Relaxed structures: amorphous Co40Fe40Y20

A learned potential made each cell by melting and quenching, and DFT then relaxed it at 0 K.

A cell of the glass, with its volume free (Co40Fe40Y20), relaxed in r2SCAN:
100
Lattice="11.5443 0 0 0 11.5443 0 0 0 11.5443" pbc="T T T"
Y 8.227 4.772 0.072
Co 8.984 1.789 0.309
Co 5.383 5.463 0.264
Y 9.242 10.326 0.256
Fe 4.029 1.38 0.546
Fe 11.023 3.473 0.622
Fe 11.429 6.338 0.672
Co 1.756 2.481 0.805
Fe 3.578 4.087 0.948
Y 3.035 7.269 1.1
Fe 6.883 2.576 1.479
Co 10.891 8.485 1.546
Co 2.541 11.143 1.553
Y 11.432 0.624 1.825
Fe 1.229 4.595 2.029
Fe 9.008 7.117 2.009
Fe 6.343 6.703 2.198
Co 7.44 8.927 2.239
Co 5.673 4.373 2.33
Fe 9.171 2.923 2.398
Co 10.335 5.042 2.432
Co 1.14 9.535 2.634
Y 4.82 10.188 2.699
Fe 0.515 6.924 2.949
Y 7.926 0.303 2.984
Y 3.27 1.896 3.161
Co 7.899 5.202 3.243
Fe 0.061 2.974 3.367
Co 2.84 8.363 3.543
Y 3.202 5.437 3.798
Y 10.059 9.49 3.836
Co 5.176 7.789 3.984
Fe 9.865 6.537 4.321
Fe 7.614 7.645 4.255
Co 0.22 0.779 4.447
Co 0.3 5.053 4.444
Co 9.68 1.741 4.513
Fe 2.022 10.702 4.5
Y 6.628 2.865 4.624
Co 9.495 4.04 4.574
Fe 5.891 5.663 4.623
Fe 1.877 3.013 5.148
Fe 3.749 9.072 5.474
Y 0.985 7.873 5.605
Fe 8.014 5.574 5.841
Co 4.02 3.776 5.887
Y 6.65 10.099 5.937
Fe 11.215 2.891 5.978
Co 4.008 6.579 6.194
Co 10.496 5.348 6.318
Co 6.253 7.327 6.368
Y 4.163 0.683 6.543
Fe 1.197 0.897 6.47
Fe 1.636 5.159 6.453
Y 9.84 11.527 6.735
Co 5.908 4.872 6.941
Co 2.106 10.271 6.948
Y 9.193 8.039 6.982
Fe 2.101 3.045 7.515
Y 8.352 3.137 7.475
Fe 4.338 8.991 7.667
Co 11.363 4.041 8.048
Co 3.766 4.802 7.973
Fe 2.551 7.17 8.014
Fe 0.056 6.54 8.094
Co 11.235 1.772 8.224
Co 5.267 2.83 8.204
Co 6.701 0.767 8.359
Co 4.984 6.732 8.445
Co 6.599 8.425 8.393
Fe 0.526 8.892 8.393
Co 9.482 5.466 8.481
Fe 7.336 6.142 8.486
Co 2.45 1.133 8.598
Fe 0.64 11.293 8.837
Fe 7.867 10.242 8.95
Fe 1.726 4.979 9.018
Co 5.432 10.398 9.135
Fe 3.018 10.496 9.09
Co 10.208 10.302 9.197
Fe 8.95 0.833 9.543
Co 5.796 4.711 9.568
Fe 4.5 1.045 9.663
Fe 9.887 3.036 9.877
Fe 3.469 8.343 9.948
Co 7.216 2.419 9.957
Fe 0.845 2.826 10.028
Fe 3.329 3.215 10.018
Fe 11.075 5.108 10.194
Fe 3.678 5.844 10.247
Co 1.305 6.996 10.153
Y 9.703 7.646 10.186
Co 11.082 0.87 10.635
Fe 2.057 0.705 10.869
Y 6.205 8.078 11.105
Y 0.999 9.577 11.177
Co 5.39 3.092 11.259
Co 1.647 4.813 11.343
Co 3.886 10.45 11.303
Y 6.494 0.131 11.375

A cell of the glass, with its volume free (Co40Fe40Y20), relaxed in r2SCAN:
100
Lattice="11.5259 0 0 0 11.5259 0 0 0 11.5259" pbc="T T T"
Co 7.475 8.85 0.141
Fe 1.005 3.696 0.204
Fe 4.708 5.378 0.156
Y 2.111 6.859 0.218
Fe 11 5.973 0.409
Fe 8.788 2.687 0.52
Y 2.72 10.49 0.462
Y 11.149 0.742 0.611
Co 5.021 3.224 0.679
Fe 2.821 1.938 0.759
Co 5.029 0.9 1.173
Co 4.769 8.073 1.18
Y 7.834 11.273 1.241
Co 8.769 5.391 1.333
Fe 6.759 6.731 1.256
Co 10.562 3.737 1.52
Y 10.037 8.544 1.512
Co 5.224 10.235 1.598
Fe 3.099 4.089 1.845
Fe 6.909 2.445 2.067
Co 3.904 6.216 2.212
Co 1.069 5.104 2.34
Co 1.039 2.456 2.367
Co 6.277 4.661 2.444
Fe 6.812 8.776 2.588
Co 10.423 5.956 2.9
Co 0.921 7.444 2.936
Co 4.652 2.502 2.987
Fe 8.57 4.115 3.28
Fe 8.183 6.748 3.352
Y 9.339 1.392 3.546
Co 5.635 6.757 3.522
Y 3.517 8.795 3.589
Y 2.635 0.646 3.78
Fe 11.122 3.739 3.844
Co 8.634 9.603 3.753
Y 6.049 0.066 4.099
Y 11.37 10.398 4.087
Fe 2.169 3.5 4.191
Fe 4.651 4.535 4.19
Fe 2.656 6.044 4.156
Fe 6.755 2.999 4.576
Co 0.4 5.867 4.687
Fe 9.949 7.819 4.758
Co 0.281 1.81 5.041
Fe 6.981 5.39 5.096
Fe 9.581 5.27 5.2
Fe 0.986 8.138 5.259
Fe 4.373 2.381 5.38
Y 6.743 8.38 5.516
Co 4.552 6.383 5.711
Fe 9.662 2.956 5.79
Co 8.525 10.61 5.773
Co 2.069 10.044 5.895
Fe 7.525 1.42 6.249
Co 0.392 4.13 6.191
Fe 3.04 4.451 6.247
Co 10.082 0.589 6.343
Co 3.55 8.383 6.413
Fe 2.093 2.276 6.586
Fe 2.014 6.571 6.606
Fe 5.438 4.028 6.711
Co 0.868 0.246 6.81
Fe 11.102 6.449 6.833
Co 8.699 6.479 6.887
Fe 7.739 3.942 7.111
Co 6.533 10.828 7.141
Y 3.988 0.1 7.231
Co 6.383 6.212 7.337
Y 10.774 9.395 7.347
Co 11.402 2.309 7.569
Co 5.221 9.018 7.793
Co 9.92 4.405 7.891
Fe 9.095 2.024 8.01
Fe 8.48 11.278 8.14
Co 3.838 2.971 8.157
Fe 6.421 1.865 8.436
Y 3.935 5.812 8.527
Y 7.953 8.507 8.586
Y 2.19 8.846 8.675
Co 10.663 0.354 8.956
Y 0.949 4.766 8.966
Fe 7.711 5.527 9.1
Fe 10.068 6.468 9.082
Y 1.764 1.325 9.528
Co 8.108 3.243 9.621
Co 5.636 3.947 9.669
Fe 10.566 2.649 9.966
Y 5.84 10.848 10.113
Fe 8.657 0.9 10.226
Co 4.404 1.77 10.231
Fe 0.119 10.18 10.218
Y 5.605 7.504 10.263
Co 11.029 7.97 10.464
Co 9.266 10.054 10.479
Co 9.66 4.685 10.619
Co 3.205 3.812 10.666
Fe 8.63 6.932 11.012
Fe 6.62 1.997 11.072
Fe 7.101 4.59 11.448

A cell of the glass, with its volume free (Co40Fe40Y20), relaxed in r2SCAN:
100
Lattice="11.5418 0 0 0 11.5418 0 0 0 11.5418" pbc="T T T"
Co 1.561 10.66 0.026
Y 0.699 6.004 0.066
Co 5.581 5.305 0.174
Y 8.557 6.414 0.185
Co 6.606 10.836 0.244
Fe 3.202 4.005 0.379
Fe 5.451 3.049 0.709
Fe 7.338 1.506 0.827
Co 9.815 1.744 0.776
Fe 3.65 6.473 0.77
Y 1.076 2.076 0.855
Co 3.322 8.789 1.104
Co 8.969 11.083 1.117
Fe 0.912 8.761 1.273
Co 5.049 0.76 1.442
Co 8.153 3.67 1.381
Fe 10.007 8.669 1.549
Fe 11.246 10.962 1.508
Co 7.537 9.058 1.724
Fe 5.227 9.839 1.972
Fe 5.773 7.352 2.118
Co 2.024 4.777 2.27
Co 6.642 5.054 2.372
Fe 3.767 2.399 2.591
Fe 4.378 4.802 2.573
Fe 2.233 7.19 2.614
Y 10.598 4.129 2.657
Y 2.507 10.941 2.684
Fe 7.017 11.465 2.695
Co 11.368 7.039 2.799
Co 8.706 1.671 2.856
Fe 6.344 2.403 2.969
Fe 9.044 10.32 3.263
Y 8.655 7.044 3.476
Fe 11.271 9.329 3.603
Fe 3.964 8.397 3.691
Fe 4.949 0.359 3.904
Fe 1.747 3.13 3.85
Y 11.154 0.743 4.017
Co 7.999 4.007 3.981
Fe 0.947 5.574 4.251
Fe 5.685 6.545 4.308
Co 3.334 5.999 4.371
Y 6.421 9.446 4.712
Fe 1.621 7.981 4.801
Co 9.752 2.861 4.906
Co 10.336 5.332 5.208
Y 5.398 3.897 5.301
Fe 2.831 10.007 5.303
Y 7.642 0.954 5.425
Co 10.914 7.662 5.437
Fe 9.603 9.79 5.455
Fe 0.277 3.527 5.823
Co 2.603 4.191 5.81
Co 0.559 10.04 5.838
Y 2.749 1.329 5.856
Fe 1.373 6.057 6.468
Y 8.073 7.191 6.513
Co 4.594 10.786 6.451
Y 3.924 7.745 6.748
Y 8.979 3.778 7.244
Co 8.217 10.289 7.305
Y 10.869 0.579 7.401
Fe 10.695 6.288 7.417
Fe 0.979 8.306 7.379
Co 10.258 8.928 7.508
Co 3.948 3.288 7.565
Fe 2.48 10.475 7.691
Co 6.15 0.148 7.779
Co 6.165 9.219 7.78
Fe 6.051 2.49 8.021
Co 3.133 5.301 8.001
Fe 8.155 1.132 8.401
Fe 3.983 1.127 8.579
Y 5.918 5.698 8.605
Co 1.163 6.19 8.774
Co 0.446 10.142 8.907
Co 8.857 6.218 8.988
Co 8.088 8.366 8.993
Co 4.488 10.376 9
Y 1.513 3.213 9.073
Co 9.601 10.319 9.308
Co 10.622 4.884 9.44
Fe 10.717 7.751 9.466
Co 7.082 10.529 9.533
Co 10.188 2.33 9.629
Co 2.133 0.272 9.749
Fe 4.62 3.436 9.926
Y 2.395 8.479 9.97
Y 7.666 3.462 10.248
Co 3.458 5.624 10.189
Fe 5.844 1.123 10.327
Fe 11.156 0.344 10.473
Fe 8.595 0.509 10.572
Y 5.7 8.241 10.835
Fe 8.498 9.349 11.107
Co 10.995 9.43 11.09
Co 3.562 1.639 11.205
Fe 4.03 10.769 11.342
Fe 10.183 3.813 11.426

A cell of the glass, with its volume free (Co40Fe40Y20), relaxed in r2SCAN:
100
Lattice="11.4834 0 0 0 11.4834 0 0 0 11.4834" pbc="T T T"
Fe 4.617 6.28 0.24
Co 6.451 7.922 0.32
Fe 1.174 8.935 0.273
Fe 10.578 10.657 0.419
Co 7.277 5.882 0.643
Fe 9.585 6.634 0.623
Co 8.608 9.115 0.565
Y 7.736 0.697 0.717
Y 10.786 2.056 0.769
Co 8.67 3.957 0.784
Fe 0.599 6.705 1.093
Y 3.957 8.934 1.308
Co 4.326 2.094 1.466
Fe 10.807 4.847 1.591
Y 1.999 11.474 1.609
Co 5.233 0.056 1.941
Co 10.603 8.713 1.938
Fe 2.868 6.319 2.03
Fe 6.743 9.632 2.065
Co 4.276 4.374 2.225
Y 1.853 3.436 2.423
Co 9 10.552 2.383
Fe 8.565 5.495 2.605
Co 8.363 7.901 2.626
Fe 1.209 8.279 2.86
Fe 10.984 0.25 3.093
Y 6.806 3.081 3.142
Y 5.767 6.667 3.098
Fe 10.391 6.73 3.666
Co 4.574 9.967 3.655
Co 6.626 0.063 3.884
Fe 8.852 0.884 3.899
Fe 1.194 5.842 3.855
Y 10.445 3.426 3.954
Y 3.915 1.656 4.177
Co 3.461 5.137 4.311
Co 0.913 1.613 4.427
Fe 3.139 7.849 4.384
Fe 6.696 9.26 4.478
Co 8.095 7.462 4.85
Y 9.77 9.598 4.779
Y 1.687 10.433 4.857
Fe 0.644 7.795 5.213
Fe 1.863 3.584 5.642
Co 4.983 3.909 5.55
Y 8.242 5.036 5.619
Co 10.581 0.672 5.717
Co 6.272 1.932 5.797
Co 8.514 2.305 5.76
Co 11.308 5.383 5.942
Fe 7.81 0.04 6.032
Fe 2.244 6.053 6.135
Co 9.918 7.294 6.307
Y 4.667 10.593 6.312
Co 2.027 1.149 6.503
Y 5.091 6.709 6.626
Fe 11.277 2.795 6.718
Co 2.494 8.418 6.869
Fe 4.205 2.038 7.023
Fe 0.079 9.605 7.145
Y 7.508 8.962 7.4
Fe 0.492 7.148 7.526
Fe 3.374 4.381 7.569
Fe 9.278 1.688 7.822
Co 9.498 10.837 7.753
Co 0.094 0.628 7.892
Y 6.595 3.801 8.022
Co 9.613 4.001 8.018
Co 7.879 6.424 8.048
Fe 2.086 10.663 7.979
Fe 0.807 4.712 8.056
Fe 1.95 2.448 8.384
Fe 10.069 8.458 8.525
Co 10.114 6.124 8.578
Fe 2.612 6.55 8.56
Y 6.642 0.556 8.831
Co 3.643 0.597 8.9
Co 1.414 8.635 9.155
Fe 11.17 2.722 9.35
Fe 4.175 2.843 9.284
Y 4.517 8.79 9.438
Co 4.41 5.385 9.464
Co 11.369 10.33 9.58
Co 6.334 6.394 9.773
Fe 9.88 0.659 9.926
Fe 0.382 6.658 10.005
Co 8.766 10.103 9.962
Co 1.023 0.854 10.115
Fe 8.765 2.791 10.088
Fe 8.399 5.174 10.101
Fe 8.302 7.712 10.14
Co 2.454 10.507 10.465
Co 10.645 4.687 10.644
Y 2.098 4.405 10.764
Co 10.584 8.418 10.868
Co 2.583 7.211 10.967
Co 6.528 10.061 11.021
Fe 4.581 0.006 11.121
Fe 2.955 1.743 11.073
Y 5.874 3.608 11.318
